Relaxed surfaces of NiGeTeO6 (P312)

Miller indices refer to the conventional cell with roughly a = 5.0 Å, c = 4.5 Å. A slab's termination, or an adsorbate's site, needn't be the most stable one. Unless it was free, the lattice is the bulk crystal's, which may come from another functional.

A (0001) slab (8 Ge, 8 Ni, 48 O and 8 Te atoms), relaxed in r2SCAN+U:
72
Lattice="4.9697 0 0 0 8.6078 0 0 0 32.0861" pbc="T T F"
Ni 4.959 0.007 7.745
O 3.136 0.015 8.265
O 0.951 1.551 8.27
O 3.411 2.615 8.268
O 0.624 4.333 8.292
O 3.453 5.955 8.274
O 0.915 7.042 8.272
Te 4.948 2.905 9.321
Ge 4.952 5.704 9.321
Ge 2.511 1.467 9.377
Te 2.514 7.139 9.38
O 1.761 0.019 10.354
O 4.114 1.486 10.389
O 1.612 2.773 10.371
O 4.199 4.324 10.405
O 1.575 5.81 10.38
O 4.146 7.109 10.397
Ni 0.006 0.009 11.607
Ni 2.478 4.295 11.582
O 3.198 0.022 12.777
O 0.906 1.521 12.777
O 3.35 2.758 12.775
O 0.717 4.324 12.772
O 3.385 5.828 12.773
O 0.869 7.069 12.776
Ge 2.485 1.435 13.819
Te 4.969 2.87 13.811
Ge 4.969 5.739 13.809
Te 2.486 7.173 13.818
O 4.248 4.326 14.848
O 1.766 0.02 14.856
O 4.071 1.519 14.853
O 1.619 2.766 14.852
O 1.583 5.821 14.851
O 4.107 7.069 14.852
Ni 0.002 0 16.045
Ni 2.483 4.304 16.041
O 3.206 0.022 17.239
O 0.902 1.517 17.235
O 3.347 2.765 17.235
O 0.719 4.324 17.23
O 3.384 5.823 17.234
O 0.866 7.07 17.234
Ge 2.485 1.435 18.277
Te 4.969 2.869 18.268
Ge 4.969 5.739 18.267
Te 2.486 7.174 18.275
O 1.768 0.02 19.314
O 4.07 1.524 19.313
O 1.616 2.765 19.31
O 4.257 4.326 19.309
O 1.579 5.825 19.309
O 4.105 7.062 19.312
Ni 2.479 4.313 20.479
Ni 0.007 8.598 20.504
O 3.255 0.02 21.681
O 0.91 1.506 21.706
O 3.308 2.805 21.689
O 0.724 4.323 21.733
O 3.34 5.79 21.698
O 0.873 7.076 21.716
Te 4.941 2.835 22.706
Ge 4.944 5.77 22.709
Ge 2.503 1.4 22.765
Te 2.506 7.208 22.765
O 1.861 0.029 23.794
O 4.002 1.651 23.812
O 1.57 2.739 23.814
O 4.318 4.319 23.821
O 1.533 5.855 23.816
O 4.043 6.919 23.818
Ni 2.496 4.311 24.341

A (0001) slab (4 Ge, 4 Ni, 24 O and 4 Te atoms, net moment 0.3 μB), relaxed in r2SCAN+U with the first 18 atoms held:
36
Lattice="4.9697 0 0 -2.4849 4.3039 0 0 0 30.8958" pbc="T T F"
O 3.203 0.021 11.587
O 0.901 1.519 11.587
O 3.35 2.764 11.587
Ge 2.485 1.435 12.624
Te 0 2.869 12.624
O 1.766 0.021 13.662
O 4.069 1.519 13.662
O 1.62 2.764 13.662
Ni 0 0 14.853
O 3.203 0.021 16.043
O 0.901 1.519 16.043
O 3.35 2.764 16.043
Ge 2.485 1.435 17.081
Te 0 2.869 17.081
O 1.766 0.021 18.119
O 4.069 1.519 18.119
O 1.62 2.764 18.119
Ni 0 0 19.309
O 3.154 0.029 7.152
O 0.933 1.558 7.152
O 3.367 2.717 7.152
Ge 2.485 1.435 8.126
Te 0 2.869 8.127
O 1.731 0.013 9.231
O 4.093 1.493 9.231
O 1.631 2.798 9.231
Ni 0 0 10.302
O 3.262 0.056 20.585
O 0.902 1.451 20.585
O 3.291 2.797 20.585
Ge 2.485 1.435 21.591
Te 0 2.869 21.56
O 1.852 0.042 22.724
O 4.008 1.583 22.724
O 1.595 2.68 22.724
Ni 0 0 23.253
